Relaxed structures from a DFT study of an adlayer of CH3C on Al-terminated θ-CuAl2(001)

They can include metastable forms and reference structures, such as a clean host or a free molecule. Learned potentials proposed many of the starting structures, and made any amorphous part.

A slab (Al64C26Cu24H39), relaxed in rev-vdW-DF2 with the first 48 atoms held:
153
Lattice="12.0884 0 0 0 12.0884 0 0 0 25" pbc="T T F"
Al 3.979 0.957 6
Al 10.023 0.957 6
Al 0.957 2.065 6
Al 7.001 2.065 6
Al 5.088 3.979 6
Al 11.132 3.979 6
Al 2.065 5.088 6
Al 8.11 5.088 6
Al 3.979 7.001 6
Al 10.023 7.001 6
Al 0.957 8.11 6
Al 7.001 8.11 6
Al 5.088 10.023 6
Al 11.132 10.023 6
Al 2.065 11.132 6
Al 8.11 11.132 6
Cu 0 0 7.218
Cu 6.044 0 7.218
Cu 3.022 3.022 7.218
Cu 9.066 3.022 7.218
Cu 0 6.044 7.218
Cu 6.044 6.044 7.218
Cu 3.022 9.066 7.218
Cu 9.066 9.066 7.218
Al 2.065 0.957 8.435
Al 8.11 0.957 8.435
Al 5.088 2.065 8.435
Al 11.132 2.065 8.435
Al 0.957 3.979 8.435
Al 7.001 3.979 8.435
Al 3.979 5.088 8.435
Al 10.023 5.088 8.435
Al 2.065 7.001 8.435
Al 8.11 7.001 8.435
Al 5.088 8.11 8.435
Al 11.132 8.11 8.435
Al 0.957 10.023 8.435
Al 7.001 10.023 8.435
Al 3.979 11.132 8.435
Al 10.023 11.132 8.435
Cu 0 0 9.653
Cu 6.044 0 9.653
Cu 3.022 3.022 9.653
Cu 9.066 3.022 9.653
Cu 0 6.044 9.653
Cu 6.044 6.044 9.653
Cu 3.022 9.066 9.653
Cu 9.066 9.066 9.653
Al 11.192 3.932 10.739
Al 11.114 9.972 10.747
Al 10.053 0.914 10.827
Al 7.032 2.026 10.833
Al 5.143 3.971 10.813
Al 9.956 6.943 10.791
Al 3.973 7.033 10.777
Al 0.966 8.062 10.773
Al 6.958 8.093 10.752
Al 2.115 11.254 10.773
Al 4.064 1.041 10.883
Al 1.07 1.984 10.909
Al 8.053 4.992 10.91
Al 2.044 5.086 10.909
Al 5.141 10.1 10.924
Al 8.056 11.127 10.857
Cu 6.059 0.074 12.042
Cu 3.178 3.102 12.026
Cu 8.926 9.077 12.044
Cu 3.139 9.284 12.032
Cu 8.994 2.9 12.096
Cu 6.105 5.956 12.097
Cu 12.021 5.965 12.104
Cu 12.079 12.05 12.186
Al 1.011 9.851 12.918
Al 11.367 2.353 13.102
Al 3.959 5.406 13.22
Al 9.804 11.425 13.211
Al 2.018 1.319 13.532
Al 1.508 4.053 13.543
Al 7.49 1.374 13.638
Al 4.767 2 13.586
Al 10.009 5.45 13.601
Al 10.684 8.636 13.579
Al 7.472 4.206 13.745
Al 1.504 6.986 13.698
Al 4.492 11.313 13.71
C 9.837 3.441 13.789
Al 7.461 7.185 13.784
Al 4.557 8.488 13.76
Al 7.219 10.457 13.844
C 5.414 6.728 13.879
C 2.395 8.738 13.908
C 11.513 10.545 13.871
C 11.519 6.867 13.97
C 8.487 8.857 13.987
C 0.717 2.478 14.443
C 6.343 2.762 14.502
C 2.458 5.453 14.51
C 8.408 11.981 14.493
C 3.561 0.709 14.56
C 8.361 5.723 14.674
C 5.484 9.948 14.696
C 9.643 2.903 15.216
H 9.947 1.85 15.313
C 11.882 11.138 15.256
H 0.855 11.423 15.344
C 5.549 6.399 15.409
C 9.17 8.989 15.382
C 2.45 9.187 15.403
C 11.727 6.411 15.464
H 11.316 12.061 15.464
H 8.609 2.942 15.597
H 5.742 5.339 15.63
H 11.961 5.337 15.56
H 9.975 8.251 15.616
H 9.592 9.984 15.576
H 2.839 10.205 15.559
H 10.247 3.466 15.939
H 4.625 6.674 15.934
H 6.343 6.965 15.927
H 1.445 9.159 15.859
C 0.599 2.542 15.963
C 6.098 2.768 16.035
C 2.625 5.346 16.035
H 0.454 6.938 15.999
H 3.072 8.52 16.03
C 8.521 12.07 16.039
C 3.428 0.634 16.093
H 10.828 6.589 16.072
H 11.667 10.442 16.086
C 8.513 5.714 16.21
H 8.435 8.809 16.184
C 5.63 9.889 16.233
H 0.057 3.429 16.331
H 5.228 3.385 16.328
H 3.439 4.659 16.328
H 9.548 0.141 16.41
H 2.487 0.159 16.426
H 0.069 1.669 16.385
H 5.895 1.76 16.432
H 1.586 2.569 16.447
H 7.923 0.81 16.452
H 1.719 4.961 16.526
H 2.838 6.309 16.533
H 4.245 0.064 16.564
H 3.444 1.632 16.561
H 6.95 3.16 16.618
H 9.344 5.094 16.584
H 8.678 6.718 16.64
H 6.331 9.098 16.564
H 8.16 11.165 16.553
H 7.613 5.326 16.716
H 6.012 10.831 16.661
H 4.684 9.681 16.762

A slab (Al64C28Cu24H42), relaxed in rev-vdW-DF2 with the first 48 atoms held:
158
Lattice="12.0884 0 0 0 12.0884 0 0 0 25" pbc="T T F"
Al 3.979 0.957 6
Al 10.023 0.957 6
Al 0.957 2.065 6
Al 7.001 2.065 6
Al 5.088 3.979 6
Al 11.132 3.979 6
Al 2.065 5.088 6
Al 8.11 5.088 6
Al 3.979 7.001 6
Al 10.023 7.001 6
Al 0.957 8.11 6
Al 7.001 8.11 6
Al 5.088 10.023 6
Al 11.132 10.023 6
Al 2.065 11.132 6
Al 8.11 11.132 6
Cu 0 0 7.218
Cu 6.044 0 7.218
Cu 3.022 3.022 7.218
Cu 9.066 3.022 7.218
Cu 0 6.044 7.218
Cu 6.044 6.044 7.218
Cu 3.022 9.066 7.218
Cu 9.066 9.066 7.218
Al 2.065 0.957 8.435
Al 8.11 0.957 8.435
Al 5.088 2.065 8.435
Al 11.132 2.065 8.435
Al 0.957 3.979 8.435
Al 7.001 3.979 8.435
Al 3.979 5.088 8.435
Al 10.023 5.088 8.435
Al 2.065 7.001 8.435
Al 8.11 7.001 8.435
Al 5.088 8.11 8.435
Al 11.132 8.11 8.435
Al 0.957 10.023 8.435
Al 7.001 10.023 8.435
Al 3.979 11.132 8.435
Al 10.023 11.132 8.435
Cu 0 0 9.653
Cu 6.044 0 9.653
Cu 3.022 3.022 9.653
Cu 9.066 3.022 9.653
Cu 0 6.044 9.653
Cu 6.044 6.044 9.653
Cu 3.022 9.066 9.653
Cu 9.066 9.066 9.653
Al 3.955 0.889 10.742
Al 3.929 6.934 10.741
Al 9.959 6.986 10.744
Al 0.873 8.135 10.744
Al 7.008 8.109 10.741
Al 10.056 1.008 10.837
Al 0.938 2.136 10.789
Al 6.981 2.073 10.777
Al 8.154 11.157 10.796
Al 5.1 4.017 10.875
Al 11.018 3.984 10.924
Al 1.975 5.026 10.933
Al 8.071 5.028 10.935
Al 5.016 9.982 10.903
Al 11.147 10.14 10.923
Al 1.992 11.07 10.908
Cu 0.033 0.164 12.024
Cu 2.945 8.972 12.048
Cu 6.116 11.89 12.046
Cu 8.974 2.931 12.07
Cu 3.151 3.076 12.062
Cu 11.982 6.025 12.057
Cu 6.087 6.09 12.102
Cu 9.182 9.196 12.058
Al 7.036 9.501 13.246
Al 2.014 0.566 13.316
Al 8.014 0.925 13.261
Al 10.815 1.788 13.535
Al 4.933 2.145 13.56
Al 7.997 6.598 13.587
Al 10.62 11.121 13.608
Al 1.669 6.546 13.675
Al 4.584 8.132 13.66
Al 10.791 8.255 13.678
C 2.877 2.208 13.841
Al 7.479 3.91 13.77
Al 10.565 4.711 13.843
C 5.972 0.534 13.876
Al 1.474 3.678 13.944
C 11.643 6.508 13.935
C 2.54 8.256 13.897
C 8.68 8.414 13.871
Al 1.42 9.952 13.865
Al 4.513 11.077 13.867
Al 4.413 4.879 13.972
C 5.594 6.501 13.961
C 9.543 0.471 14.432
C 11.727 3.22 14.52
C 5.764 3.539 14.64
C 8.787 5.09 14.619
C 5.592 9.582 14.552
C 11.673 9.785 14.578
C 2.669 11.32 14.589
C 2.576 5.147 14.7
C 6.452 0.267 15.323
C 8.853 8.902 15.338
C 3.124 2.288 15.377
C 6.172 6.495 15.387
C 2.925 8.372 15.415
H 9.042 9.983 15.423
H 7.109 11.481 15.393
C 11.908 6.427 15.475
H 6.916 7.283 15.599
H 7.014 1.117 15.731
H 3.782 1.478 15.725
H 3.58 3.221 15.71
H 6.625 5.543 15.663
H 3.377 9.329 15.676
H 0.162 5.444 15.826
H 0.557 7.165 15.839
H 3.604 7.575 15.769
H 9.675 8.404 15.883
H 7.959 8.692 15.938
H 5.626 0.1 16.039
C 9.498 0.471 15.972
H 2.193 2.167 15.959
C 11.715 2.905 16.049
H 10.991 6.659 16.039
H 5.375 6.67 16.134
H 2.036 8.271 16.062
C 5.677 9.553 16.101
C 11.744 9.913 16.125
C 2.531 11.551 16.119
C 5.982 3.283 16.154
C 8.918 5.28 16.158
H 0.075 1.924 16.295
C 2.67 5.299 16.254
H 1.727 0.17 16.389
H 10.5 0.371 16.416
H 9.074 1.407 16.382
H 7.037 3.074 16.412
H 0.094 10.871 16.44
H 8.892 11.744 16.405
H 10.696 2.873 16.466
H 8.962 6.338 16.472
H 6.627 9.937 16.501
H 5.408 2.442 16.573
H 9.827 4.807 16.561
H 3.713 5.368 16.616
H 5.532 8.564 16.558
H 0.263 9.127 16.609
H 10.762 9.87 16.62
H 4.905 10.189 16.567
H 3.442 11.939 16.606
H 0.178 3.646 16.657
H 8.085 4.843 16.729
H 2.161 6.177 16.679
H 2.292 10.624 16.666
H 5.698 4.157 16.772
H 2.245 4.433 16.794

A slab (Al64C28Cu24H42), relaxed in rev-vdW-DF2 with the first 48 atoms held:
158
Lattice="12.0884 0 0 0 12.0884 0 0 0 25" pbc="T T F"
Al 3.979 0.957 6
Al 10.023 0.957 6
Al 0.957 2.065 6
Al 7.001 2.065 6
Al 5.088 3.979 6
Al 11.132 3.979 6
Al 2.065 5.088 6
Al 8.11 5.088 6
Al 3.979 7.001 6
Al 10.023 7.001 6
Al 0.957 8.11 6
Al 7.001 8.11 6
Al 5.088 10.023 6
Al 11.132 10.023 6
Al 2.065 11.132 6
Al 8.11 11.132 6
Cu 0 0 7.218
Cu 6.044 0 7.218
Cu 3.022 3.022 7.218
Cu 9.066 3.022 7.218
Cu 0 6.044 7.218
Cu 6.044 6.044 7.218
Cu 3.022 9.066 7.218
Cu 9.066 9.066 7.218
Al 2.065 0.957 8.435
Al 8.11 0.957 8.435
Al 5.088 2.065 8.435
Al 11.132 2.065 8.435
Al 0.957 3.979 8.435
Al 7.001 3.979 8.435
Al 3.979 5.088 8.435
Al 10.023 5.088 8.435
Al 2.065 7.001 8.435
Al 8.11 7.001 8.435
Al 5.088 8.11 8.435
Al 11.132 8.11 8.435
Al 0.957 10.023 8.435
Al 7.001 10.023 8.435
Al 3.979 11.132 8.435
Al 10.023 11.132 8.435
Cu 0 0 9.653
Cu 6.044 0 9.653
Cu 3.022 3.022 9.653
Cu 9.066 3.022 9.653
Cu 0 6.044 9.653
Cu 6.044 6.044 9.653
Cu 3.022 9.066 9.653
Cu 9.066 9.066 9.653
Al 3.918 0.887 10.716
Al 0.922 2.143 10.728
Al 3.97 6.945 10.748
Al 0.89 8.17 10.739
Al 9.981 0.913 10.811
Al 6.982 2.08 10.751
Al 9.961 6.982 10.758
Al 6.997 8.127 10.755
Al 5.112 4.027 10.879
Al 11.017 4.05 10.876
Al 8.094 5 10.933
Al 2.02 5.086 10.896
Al 5.07 10.002 10.865
Al 1.991 11.051 10.906
Al 8.056 11.1 10.866
Al 11.082 10.124 10.952
Cu 0.061 0.129 12.041
Cu 3.118 3.116 12.018
Cu 3.072 8.984 12.042
Cu 5.975 12.024 12.041
Cu 8.993 2.878 12.086
Cu 6.147 6.068 12.088
Cu 12.053 6.088 12.053
Cu 9.037 9.098 12.088
Al 11.303 2.197 12.962
Al 2.143 0.662 13.238
Al 7.976 0.97 13.273
Al 4.966 2.42 13.55
Al 1.828 6.764 13.628
Al 8.018 6.759 13.642
Al 10.957 8.39 13.621
Al 4.952 8.468 13.624
Al 10.647 11.193 13.67
C 5.984 0.796 13.834
C 2.908 2.347 13.814
Al 7.55 4.01 13.764
Al 10.681 4.903 13.825
Al 1.575 10.095 13.838
Al 1.607 3.911 13.91
C 11.87 6.684 13.926
C 5.851 6.773 13.917
C 2.796 8.443 13.896
Al 4.585 5.184 14.008
C 8.917 8.457 13.982
Al 7.684 10.216 13.964
Al 4.67 11.271 14.048
C 11.844 3.393 14.408
C 8.925 11.763 14.403
C 8.89 5.2 14.56
C 11.848 9.917 14.555
C 2.783 11.476 14.602
C 5.814 3.773 14.683
C 2.725 5.367 14.661
C 5.86 9.848 14.698
C 6.107 0.557 15.368
C 3.103 2.442 15.351
C 6.287 6.682 15.412
C 3.139 8.492 15.407
C 11.965 6.473 15.472
C 8.99 8.841 15.494
H 6.877 11.923 15.647
H 3.793 1.675 15.723
H 3.51 3.399 15.676
H 6.818 5.763 15.66
H 6.921 7.524 15.727
H 3.877 7.739 15.731
H 3.507 9.467 15.731
H 9.629 9.704 15.71
C 11.647 2.795 15.821
H 0.194 5.463 15.779
H 5.182 0.231 15.899
C 9.188 0.164 15.866
H 6.367 1.498 15.856
H 2.164 2.28 15.909
H 0.584 7.171 15.949
H 0.055 1.814 15.958
H 11.001 6.664 15.968
H 2.249 8.282 16.025
H 8.011 9.063 15.96
H 10.261 0.321 16.078
H 8.712 1.132 16.113
H 10.582 2.623 16.055
C 9.01 5.207 16.117
H 5.422 6.718 16.103
H 9.381 8 16.09
C 11.917 9.771 16.11
C 2.44 11.71 16.093
H 1.444 0.077 16.241
C 5.951 3.574 16.218
C 2.728 5.443 16.227
C 5.793 9.784 16.262
H 6.924 3.144 16.52
H 9.934 4.724 16.473
H 11.345 8.925 16.519
H 0.851 9.623 16.488
H 3.15 0.257 16.645
H 12.034 3.449 16.627
H 8.193 4.674 16.624
H 9.011 6.217 16.563
H 11.543 10.667 16.635
H 8.837 11.539 16.635
H 5.188 2.923 16.674
H 2.07 4.688 16.695
H 3.726 5.254 16.664
H 2.406 6.404 16.654
H 5.726 8.772 16.691
H 4.928 10.325 16.688
H 6.666 10.257 16.746
H 2.414 10.768 16.669
H 5.88 4.522 16.783

A slab (Al64C28Cu24H42), relaxed in rev-vdW-DF2 with the first 48 atoms held:
158
Lattice="12.0884 0 0 0 12.0884 0 0 0 25" pbc="T T F"
Al 3.979 0.957 6
Al 10.023 0.957 6
Al 0.957 2.065 6
Al 7.001 2.065 6
Al 5.088 3.979 6
Al 11.132 3.979 6
Al 2.065 5.088 6
Al 8.11 5.088 6
Al 3.979 7.001 6
Al 10.023 7.001 6
Al 0.957 8.11 6
Al 7.001 8.11 6
Al 5.088 10.023 6
Al 11.132 10.023 6
Al 2.065 11.132 6
Al 8.11 11.132 6
Cu 0 0 7.218
Cu 6.044 0 7.218
Cu 3.022 3.022 7.218
Cu 9.066 3.022 7.218
Cu 0 6.044 7.218
Cu 6.044 6.044 7.218
Cu 3.022 9.066 7.218
Cu 9.066 9.066 7.218
Al 2.065 0.957 8.435
Al 8.11 0.957 8.435
Al 5.088 2.065 8.435
Al 11.132 2.065 8.435
Al 0.957 3.979 8.435
Al 7.001 3.979 8.435
Al 3.979 5.088 8.435
Al 10.023 5.088 8.435
Al 2.065 7.001 8.435
Al 8.11 7.001 8.435
Al 5.088 8.11 8.435
Al 11.132 8.11 8.435
Al 0.957 10.023 8.435
Al 7.001 10.023 8.435
Al 3.979 11.132 8.435
Al 10.023 11.132 8.435
Cu 0 0 9.653
Cu 6.044 0 9.653
Cu 3.022 3.022 9.653
Cu 9.066 3.022 9.653
Cu 0 6.044 9.653
Cu 6.044 6.044 9.653
Cu 3.022 9.066 9.653
Cu 9.066 9.066 9.653
Al 7.022 2.095 10.743
Al 3.921 6.925 10.741
Al 6.952 8.13 10.738
Al 0.917 8.155 10.72
Al 11.091 10.05 10.741
Al 4.017 0.929 10.786
Al 5.102 3.985 10.831
Al 9.988 6.944 10.766
Al 2.062 11.13 10.826
Al 8.177 11.154 10.805
Al 10.098 1.032 10.919
Al 0.907 2.04 10.893
Al 11.091 4.021 10.924
Al 1.984 5.009 10.915
Al 8.039 5.07 10.866
Al 5.078 10.07 10.925
Cu 3.158 3.06 12.04
Cu 9.003 3.112 12.031
Cu 8.977 8.856 12.041
Cu 3.046 8.993 11.999
Cu 5.981 5.999 12.064
Cu 0.033 6.106 12.06
Cu 6.215 12.064 12.067
Cu 0.046 12.068 12.228
Al 11.139 8.771 13.233
Al 2.089 0.968 13.293
Al 7.985 1.38 13.349
Al 7.958 6.985 13.326
Al 7.197 10.166 13.413
Al 10.86 2.147 13.526
Al 5.031 2.551 13.608
Al 1.805 6.952 13.614
Al 4.831 8.581 13.617
Al 1.766 10.355 13.616
Al 10.061 11.316 13.556
Al 7.552 4.324 13.685
Al 1.554 4.111 13.837
Al 10.65 5.151 13.783
C 5.932 6.993 13.827
C 11.832 7.03 13.845
C 11.919 10.529 13.801
C 6.061 0.924 13.873
C 2.921 2.606 13.933
C 2.738 8.623 13.928
C 9.05 9.631 13.903
Al 4.665 11.492 13.974
Al 4.602 5.333 14.051
C 9.56 0.913 14.47
C 11.796 3.637 14.463
C 8.862 5.612 14.46
C 2.811 11.73 14.551
C 5.88 3.934 14.682
C 2.715 5.552 14.655
C 5.71 9.985 14.663
C 9.077 9.037 15.327
C 11.834 10.883 15.332
C 6.424 0.647 15.373
C 3.226 2.646 15.443
C 6.072 6.753 15.363
C 11.909 6.852 15.393
H 8.307 8.27 15.518
C 3.042 8.718 15.451
H 7.094 11.881 15.518
H 6.81 6.002 15.632
H 10.036 8.574 15.612
H 0.124 11.89 15.555
H 0.247 5.894 15.723
H 3.517 9.658 15.737
H 6.915 1.519 15.816
H 3.899 1.838 15.769
H 3.683 3.583 15.767
H 6.376 7.69 15.843
H 3.683 7.904 15.828
H 10.815 10.841 15.759
H 5.14 6.469 15.906
H 10.926 6.932 15.873
H 0.433 7.641 15.87
H 0.325 10.171 15.948
H 5.549 0.463 16.027
C 9.474 0.889 16.01
H 2.31 2.52 16.042
C 11.758 3.296 15.986
C 8.967 5.622 16.021
H 2.112 8.646 16.048
H 8.901 9.831 16.074
C 2.617 11.877 16.087
H 0.207 2.361 16.236
C 6.1 3.683 16.201
C 2.632 5.619 16.216
C 5.845 9.888 16.207
H 8.916 0.025 16.413
H 1.891 0.567 16.372
H 8.971 1.785 16.419
H 10.733 3.156 16.363
H 7.126 3.349 16.438
H 9.894 5.146 16.381
H 10.466 0.86 16.485
H 8.161 5.073 16.526
H 8.958 6.631 16.468
H 3.542 0.042 16.634
H 5.439 2.926 16.649
H 0.115 4.079 16.625
H 1.991 4.831 16.648
H 2.241 6.564 16.624
H 6.887 9.95 16.558
H 2.248 10.956 16.564
H 3.611 5.474 16.71
H 5.426 8.975 16.657
H 5.318 10.704 16.73
H 5.951 4.594 16.81

A slab (Al64C28Cu24H42), relaxed in rev-vdW-DF2 with the first 48 atoms held:
158
Lattice="12.0884 0 0 0 12.0884 0 0 0 25" pbc="T T F"
Al 3.979 0.957 6
Al 10.023 0.957 6
Al 0.957 2.065 6
Al 7.001 2.065 6
Al 5.088 3.979 6
Al 11.132 3.979 6
Al 2.065 5.088 6
Al 8.11 5.088 6
Al 3.979 7.001 6
Al 10.023 7.001 6
Al 0.957 8.11 6
Al 7.001 8.11 6
Al 5.088 10.023 6
Al 11.132 10.023 6
Al 2.065 11.132 6
Al 8.11 11.132 6
Cu 0 0 7.218
Cu 6.044 0 7.218
Cu 3.022 3.022 7.218
Cu 9.066 3.022 7.218
Cu 0 6.044 7.218
Cu 6.044 6.044 7.218
Cu 3.022 9.066 7.218
Cu 9.066 9.066 7.218
Al 2.065 0.957 8.435
Al 8.11 0.957 8.435
Al 5.088 2.065 8.435
Al 11.132 2.065 8.435
Al 0.957 3.979 8.435
Al 7.001 3.979 8.435
Al 3.979 5.088 8.435
Al 10.023 5.088 8.435
Al 2.065 7.001 8.435
Al 8.11 7.001 8.435
Al 5.088 8.11 8.435
Al 11.132 8.11 8.435
Al 0.957 10.023 8.435
Al 7.001 10.023 8.435
Al 3.979 11.132 8.435
Al 10.023 11.132 8.435
Cu 0 0 9.653
Cu 6.044 0 9.653
Cu 3.022 3.022 9.653
Cu 9.066 3.022 9.653
Cu 0 6.044 9.653
Cu 6.044 6.044 9.653
Cu 3.022 9.066 9.653
Cu 9.066 9.066 9.653
Al 3.918 0.888 10.716
Al 0.922 2.143 10.728
Al 3.97 6.945 10.748
Al 0.889 8.171 10.738
Al 9.982 0.914 10.812
Al 6.983 2.08 10.751
Al 9.961 6.982 10.758
Al 6.996 8.126 10.755
Al 5.112 4.025 10.877
Al 11.017 4.05 10.876
Al 8.093 5.001 10.932
Al 2.019 5.086 10.897
Al 5.069 10.002 10.865
Al 1.99 11.052 10.905
Al 8.056 11.102 10.866
Al 11.081 10.125 10.954
Cu 0.06 0.13 12.041
Cu 3.115 3.116 12.019
Cu 3.071 8.985 12.042
Cu 5.974 12.024 12.041
Cu 8.993 2.879 12.086
Cu 6.145 6.066 12.088
Cu 12.052 6.09 12.053
Cu 9.034 9.099 12.089
Al 11.303 2.199 12.963
Al 2.142 0.666 13.237
Al 7.973 0.972 13.273
Al 4.965 2.423 13.549
Al 1.825 6.767 13.628
Al 8.016 6.761 13.64
Al 10.954 8.394 13.621
Al 4.95 8.471 13.623
Al 10.644 11.197 13.672
C 5.982 0.799 13.832
C 2.909 2.35 13.817
Al 7.548 4.013 13.761
Al 10.679 4.906 13.823
Al 1.571 10.099 13.835
Al 1.605 3.913 13.91
C 11.866 6.687 13.925
C 5.85 6.777 13.915
C 2.792 8.447 13.895
Al 4.583 5.188 14.009
C 8.914 8.459 13.983
Al 7.681 10.218 13.966
Al 4.667 11.273 14.046
C 11.843 3.396 14.408
C 8.921 11.766 14.404
C 8.888 5.202 14.558
C 11.845 9.92 14.556
C 2.78 11.479 14.601
C 5.813 3.777 14.681
C 2.723 5.371 14.662
C 5.856 9.851 14.699
C 6.101 0.558 15.366
C 3.099 2.45 15.353
C 6.279 6.682 15.412
C 3.136 8.495 15.407
C 11.961 6.481 15.471
C 8.985 8.843 15.495
H 6.87 11.925 15.646
H 3.781 1.678 15.731
H 3.513 3.404 15.676
H 6.824 5.771 15.658
H 6.898 7.533 15.733
H 3.876 7.743 15.73
H 3.501 9.471 15.732
H 9.621 9.707 15.712
C 11.642 2.799 15.822
H 0.185 5.47 15.78
H 5.174 0.232 15.896
C 9.181 0.169 15.867
H 6.359 1.498 15.856
H 2.157 2.298 15.91
H 0.582 7.177 15.947
H 0.05 1.819 15.96
H 10.998 6.677 15.966
H 2.246 8.282 16.024
H 8.004 9.062 15.96
H 10.253 0.33 16.081
H 8.7 1.135 16.113
H 10.577 2.627 16.053
C 9.01 5.208 16.115
H 5.411 6.7 16.101
H 9.376 8.002 16.091
C 11.915 9.776 16.111
C 2.434 11.714 16.09
H 1.44 0.087 16.235
C 5.954 3.576 16.216
C 2.721 5.444 16.228
C 5.785 9.787 16.262
H 6.926 3.141 16.514
H 9.938 4.732 16.469
H 11.332 8.939 16.523
H 0.847 9.615 16.487
H 3.147 0.257 16.645
H 12.028 3.454 16.627
H 8.198 4.668 16.623
H 9.005 6.218 16.563
H 11.554 10.679 16.634
H 8.832 11.543 16.637
H 5.189 2.928 16.673
H 2.056 4.694 16.693
H 3.717 5.246 16.668
H 2.406 6.407 16.655
H 5.714 8.776 16.692
H 4.922 10.332 16.687
H 6.659 10.257 16.748
H 2.402 10.773 16.666
H 5.89 4.524 16.781

A slab (Al64C32Cu24H48), relaxed in rev-vdW-DF2 with the first 48 atoms held:
168
Lattice="12.0884 0 0 0 12.0884 0 0 0 25" pbc="T T F"
Al 3.979 0.957 6
Al 10.023 0.957 6
Al 0.957 2.065 6
Al 7.001 2.065 6
Al 5.088 3.979 6
Al 11.132 3.979 6
Al 2.065 5.088 6
Al 8.11 5.088 6
Al 3.979 7.001 6
Al 10.023 7.001 6
Al 0.957 8.11 6
Al 7.001 8.11 6
Al 5.088 10.023 6
Al 11.132 10.023 6
Al 2.065 11.132 6
Al 8.11 11.132 6
Cu 0 0 7.218
Cu 6.044 0 7.218
Cu 3.022 3.022 7.218
Cu 9.066 3.022 7.218
Cu 0 6.044 7.218
Cu 6.044 6.044 7.218
Cu 3.022 9.066 7.218
Cu 9.066 9.066 7.218
Al 2.065 0.957 8.435
Al 8.11 0.957 8.435
Al 5.088 2.065 8.435
Al 11.132 2.065 8.435
Al 0.957 3.979 8.435
Al 7.001 3.979 8.435
Al 3.979 5.088 8.435
Al 10.023 5.088 8.435
Al 2.065 7.001 8.435
Al 8.11 7.001 8.435
Al 5.088 8.11 8.435
Al 11.132 8.11 8.435
Al 0.957 10.023 8.435
Al 7.001 10.023 8.435
Al 3.979 11.132 8.435
Al 10.023 11.132 8.435
Cu 0 0 9.653
Cu 6.044 0 9.653
Cu 3.022 3.022 9.653
Cu 9.066 3.022 9.653
Cu 0 6.044 9.653
Cu 6.044 6.044 9.653
Cu 3.022 9.066 9.653
Cu 9.066 9.066 9.653
Al 3.929 0.914 10.723
Al 9.973 0.914 10.723
Al 0.915 2.111 10.74
Al 6.959 2.112 10.74
Al 3.928 6.958 10.723
Al 9.973 6.958 10.723
Al 0.915 8.156 10.74
Al 6.959 8.156 10.74
Al 5.047 4.009 10.9
Al 11.091 4.008 10.901
Al 2.025 5.048 10.903
Al 8.069 5.049 10.903
Al 5.047 10.053 10.9
Al 11.091 10.053 10.9
Al 2.025 11.093 10.903
Al 8.069 11.093 10.903
Cu 6.042 0.023 12.031
Cu 12.086 0.023 12.03
Cu 6.041 6.067 12.031
Cu 12.086 6.067 12.03
Cu 3.039 3.017 12.05
Cu 9.083 3.017 12.05
Cu 3.039 9.061 12.05
Cu 9.083 9.061 12.05
Al 1.827 0.534 13.582
Al 7.872 0.534 13.582
Al 4.819 2.201 13.554
Al 10.863 2.201 13.554
Al 1.828 6.578 13.582
Al 7.872 6.578 13.582
Al 4.819 8.245 13.554
Al 10.863 8.245 13.554
C 2.737 2.212 13.848
C 8.783 2.212 13.848
C 2.738 8.256 13.848
C 8.782 8.256 13.848
C 5.721 0.521 13.889
C 11.765 0.521 13.889
Al 4.5 4.958 13.901
Al 10.544 4.957 13.9
C 5.721 6.565 13.889
C 11.765 6.565 13.889
Al 4.5 11.002 13.9
Al 10.544 11.002 13.901
Al 1.506 3.812 13.962
Al 7.55 3.811 13.963
Al 1.506 9.856 13.963
Al 7.55 9.856 13.963
C 5.727 3.568 14.624
C 11.771 3.568 14.624
C 5.727 9.612 14.624
C 11.771 9.612 14.624
C 2.702 5.214 14.682
C 8.746 5.214 14.682
C 2.701 11.258 14.682
C 8.746 11.258 14.682
C 0.095 0.488 15.374
C 6.139 0.487 15.374
C 3.08 2.318 15.368
C 9.123 2.32 15.368
C 0.095 6.532 15.374
C 6.139 6.532 15.374
C 3.079 8.363 15.368
C 9.123 8.363 15.368
H 3.613 3.226 15.64
H 9.66 3.225 15.639
H 3.614 9.27 15.64
H 9.659 9.269 15.639
H 0.819 1.267 15.653
H 6.864 1.266 15.653
H 3.677 1.466 15.716
H 9.714 1.465 15.719
H 0.506 5.574 15.689
H 6.55 5.574 15.69
H 0.819 7.311 15.652
H 6.863 7.31 15.653
H 3.674 7.51 15.718
H 9.717 7.509 15.718
H 0.506 11.619 15.69
H 6.551 11.618 15.689
H 5.281 0.682 16.036
H 11.324 0.683 16.036
H 2.184 2.298 16.015
H 8.225 2.306 16.014
H 5.28 6.727 16.036
H 11.325 6.726 16.036
H 2.182 8.346 16.014
H 8.226 8.348 16.014
C 5.79 3.482 16.186
C 11.835 3.481 16.186
C 2.814 5.39 16.229
C 8.859 5.389 16.229
C 5.79 9.526 16.186
C 11.835 9.526 16.186
C 2.814 11.434 16.229
C 8.859 11.433 16.229
H 5.429 2.538 16.619
H 11.468 2.539 16.619
H 0.767 3.606 16.587
H 6.809 3.614 16.587
H 3.823 5.675 16.567
H 9.868 5.675 16.567
H 5.427 8.583 16.62
H 11.471 8.583 16.62
H 0.766 9.655 16.587
H 6.81 9.655 16.587
H 3.824 11.72 16.567
H 9.868 11.72 16.567
H 2.148 0.102 16.671
H 8.193 0.101 16.671
H 5.197 4.263 16.688
H 11.247 4.266 16.689
H 2.149 6.147 16.671
H 8.193 6.145 16.671
H 5.199 10.309 16.688
H 11.244 10.309 16.689
H 2.598 4.461 16.786
H 8.644 4.46 16.785
H 2.599 10.505 16.786
H 8.644 10.504 16.785
